Relaxed surfaces of InAlTe2 (I4/mcm)

Miller indices refer to the conventional cell with roughly a = 8.6 Å, c = 6.9 Å. A slab's termination, or an adsorbate's site, needn't be the most stable one. Unless it was free, the lattice is the bulk crystal's, which may come from another functional.

A (110) slab (6 Al, 6 In and 12 Te atoms), relaxed in r2SCAN with the first 12 atoms held:
24
Lattice="6.7497 0 0 3.3749 6.0906 0 0 0 32.6118" pbc="T T F"
Te 6.75 3.045 12.248
In 1.687 0 13.261
In 5.062 0 13.261
Te 3.375 3.045 14.273
Te 6.75 1.012 16.306
Al 1.687 3.045 16.306
Al 5.062 3.045 16.306
Te 6.75 5.078 16.306
Te 3.375 3.045 18.339
In 1.687 0 19.351
In 5.062 0 19.351
Te 6.75 3.045 20.363
In 1.687 0 7.666
Te 6.75 3.045 8.157
Te 3.343 1.028 10.23
Al 5.093 3.014 10.189
Al 8.407 3.076 10.189
Te 3.407 5.063 10.23
Te 3.343 1.028 22.382
Al 5.093 3.014 22.423
Al 8.407 3.076 22.423
Te 3.407 5.063 22.382
Te 6.75 3.045 24.455
In 1.687 0 24.946

A (110) slab (6 Al, 6 In and 12 Te atoms), relaxed in r2SCAN with the first 11 atoms held:
24
Lattice="6.7497 0 0 3.3749 6.0906 0 0 0 31.5996" pbc="T T F"
Te 6.75 3.045 12.248
In 1.687 0 13.261
In 5.062 0 13.261
Te 3.375 3.045 14.273
Te 6.75 1.012 16.306
Al 1.687 3.045 16.306
Al 5.062 3.045 16.306
Te 6.75 5.078 16.306
Te 3.375 3.045 18.339
In 1.687 0 19.351
In 5.062 0 19.351
In 1.687 0 7.4
In 5.062 0 7.4
Te 6.75 3.045 8.109
Te 3.375 1.021 10.152
Al 5.096 3.045 10.208
Al 8.403 3.045 10.208
Te 3.375 5.07 10.152
Te 6.75 3.045 20.041
Te 3.375 1.012 22.112
Al 5.081 3.045 22.143
Al 8.418 3.045 22.143
Te 3.375 5.079 22.112
Te 6.75 3.045 24.116

A (100) slab (6 Al, 6 In and 12 Te atoms), relaxed in r2SCAN with the first 8 atoms held:
24
Lattice="6.7497 0 0 0 8.6134 0 0 0 25.8286" pbc="T T F"
Te 0 2.869 11.477
Te 3.375 5.744 11.477
In 1.687 0 12.914
In 5.062 0 12.914
Al 1.687 4.307 12.914
Al 5.062 4.307 12.914
Te 3.375 2.869 14.352
Te 0 5.744 14.352
Te 0 1.47 7.202
Te 3.375 7.143 7.202
Al 1.687 0 8.559
Al 5.062 0 8.559
In 1.687 4.307 8.84
In 5.062 4.307 8.84
Te 3.375 1.427 10.064
Te 0 7.187 10.064
Te 0 1.427 15.764
Te 3.375 7.187 15.764
In 1.687 4.307 16.989
In 5.062 4.307 16.989
Al 1.687 0 17.27
Al 5.062 0 17.27
Te 3.375 1.47 18.627
Te 0 7.143 18.627

A (310) slab (8 Al, 8 In and 16 Te atoms), relaxed in r2SCAN with the first 10 atoms held:
32
Lattice="6.7497 0 0 3.3749 13.619 0 0 0 26.1483" pbc="T T F"
Al 1.687 4.086 11.712
Al 5.062 4.086 11.712
Te 3.375 2.267 12.621
Te 6.75 11.348 12.618
In 5.062 8.171 13.074
In 8.437 8.171 13.074
Te 6.75 0.457 13.527
Te 6.75 4.995 13.531
Al 5.062 12.257 14.436
Al 8.437 12.257 14.436
Te 3.375 8.545 7.02
Te 6.75 11.406 7.898
In 1.692 5.722 7.967
In 5.057 5.722 7.967
Al 5.063 9.618 8.747
Al 8.437 9.618 8.747
Te 6.75 3.275 9.834
Te 6.75 7.783 9.758
Te 3.375 10.408 10.627
In 5.059 13.38 10.66
In 8.44 13.38 10.66
Te 3.375 5.922 10.759
Te 3.375 5.893 15.109
Te 3.375 10.403 15.204
In 1.728 3.04 15.72
In 5.022 3.04 15.72
Te 6.75 8.568 16.018
Te 6.75 13.18 16.185
Al 1.695 6.802 17.04
Al 5.055 6.802 17.04
Te 6.75 4.927 17.873
Te 3.375 7.586 18.809
